Relaxed structures from a DFT study of gaseous TaCl4(NC4H8); name: tetrachloro(pyrrolidino)tantalum

They can include metastable forms and fragments. An ion may have rearranged or come apart. Learned potentials proposed many of the starting structures.

The neutral form of TaCl4(NC4H8) (4 C, 4 Cl, 8 H, 1 N and 1 Ta atoms, singlet), relaxed in ωB97X-D3(BJ):
18
pbc="F F F"
Ta -1.128 1.993 -0.512
Cl 0.804 3.097 -1.224
Cl -1.888 1.973 -2.693
Cl -3.218 1.166 0.125
Cl -1.17 3.423 1.302
C 1.244 -1.17 0.951
C 0.486 -1.884 -0.169
C -0.728 -0.979 -0.383
N -0.216 0.382 -0.096
C 1.111 0.303 0.561
H 2.296 -1.479 1.037
H 0.754 -1.353 1.921
H 1.1 -1.92 -1.084
H 0.193 -2.913 0.085
H -1.54 -1.207 0.329
H -1.146 -1.032 -1.399
H 1.164 0.993 1.415
H 1.882 0.606 -0.168

The cation of TaCl4(NC4H8) (4 C, 4 Cl, 8 H, 1 N and 1 Ta atoms, charge +1, doublet), relaxed in ωB97X-D3(BJ):
18
pbc="F F F"
Ta -2.293 1.229 -0.154
Cl -1.126 3.087 -0.609
Cl -2.835 -0.083 -1.882
Cl -4.293 2.226 0.07
Cl -2.271 0.338 1.916
C 1.776 -0.432 0.789
C 1.478 -1.378 -0.377
C -0.015 -1.148 -0.62
N -0.297 0.215 -0.192
C 0.88 0.764 0.468
H 2.833 -0.148 0.867
H 1.472 -0.881 1.748
H 2.053 -1.09 -1.271
H 1.704 -2.43 -0.158
H -0.647 -1.809 0.009
H -0.359 -1.29 -1.656
H 0.587 1.391 1.324
H 1.353 1.44 -0.273

The anion of TaCl4(NC4H8) (4 C, 4 Cl, 8 H, 1 N and 1 Ta atoms, charge -1, doublet), relaxed in ωB97X-D3(BJ):
18
pbc="F F F"
Ta -1.172 2.062 -0.45
Cl -3.243 0.898 -0.963
Cl -2.185 2.884 1.527
Cl 0.8 3.402 0.023
Cl -0.956 2.65 -2.735
C 1.243 -1.216 0.921
C 0.52 -1.879 -0.252
C -0.695 -0.967 -0.439
N -0.224 0.388 -0.082
C 1.085 0.272 0.596
H 2.297 -1.519 1.025
H 0.725 -1.458 1.866
H 1.16 -1.852 -1.151
H 0.24 -2.929 -0.066
H -1.519 -1.274 0.229
H -1.093 -0.986 -1.463
H 1.122 0.912 1.489
H 1.895 0.613 -0.074

The neutral form of TaCl3(NC4H8) (4 C, 3 Cl, 8 H, 1 N and 1 Ta atoms, doublet), relaxed in ωB97X-D3(BJ):
17
pbc="F F F"
Ta -1.538 0.731 1.732
Cl -0.438 -0.612 3.259
Cl -3.735 0.058 1.747
Cl -1.552 3.036 1.876
C 0.573 -1.123 -1.318
C 1.603 -0.473 -0.363
C 0.909 0.801 0.13
N -0.511 0.424 0.143
C -0.743 -0.345 -1.08
H 0.884 -1.048 -2.37
H 0.447 -2.191 -1.092
H 1.8 -1.133 0.495
H 2.566 -0.26 -0.85
H 1.246 1.125 1.129
H 1.059 1.649 -0.563
H -0.944 0.351 -1.913
H -1.625 -0.991 -0.963

The cation of TaCl3(NC4H8) (4 C, 3 Cl, 8 H, 1 N and 1 Ta atoms, charge +1, singlet), relaxed in ωB97X-D3(BJ):
17
pbc="F F F"
Ta -1.216 1.173 1.788
Cl -0.279 0.283 3.618
Cl -3.405 0.797 1.685
Cl -0.633 3.324 1.634
C 0.253 -0.987 -1.553
C 1.466 -0.691 -0.67
C 1.033 0.565 0.082
N -0.428 0.321 0.327
C -0.941 -0.707 -0.635
H 0.234 -0.306 -2.418
H 0.234 -2.017 -1.934
H 1.649 -1.514 0.04
H 2.39 -0.52 -1.239
H 1.569 0.725 1.032
H 1.134 1.47 -0.537
H -1.825 -0.318 -1.159
H -1.235 -1.599 -0.061

The anion of TaCl3(NC4H8) (4 C, 3 Cl, 8 H, 1 N and 1 Ta atoms, charge -1, triplet), relaxed in ωB97X-D3(BJ):
17
pbc="F F F"
Ta -1.588 0.872 1.792
Cl 0.032 0.796 3.564
Cl -3.414 -0.561 1.178
Cl -2.729 2.937 2.282
C 0.408 -1.152 -1.37
C 1.621 -0.684 -0.53
C 1.097 0.557 0.223
N -0.345 0.36 0.298
C -0.699 -0.134 -1.027
H 0.625 -1.182 -2.452
H 0.094 -2.164 -1.069
H 1.92 -1.462 0.19
H 2.504 -0.451 -1.149
H 1.53 0.674 1.226
H 1.338 1.473 -0.36
H -0.686 0.693 -1.771
H -1.708 -0.571 -1.027
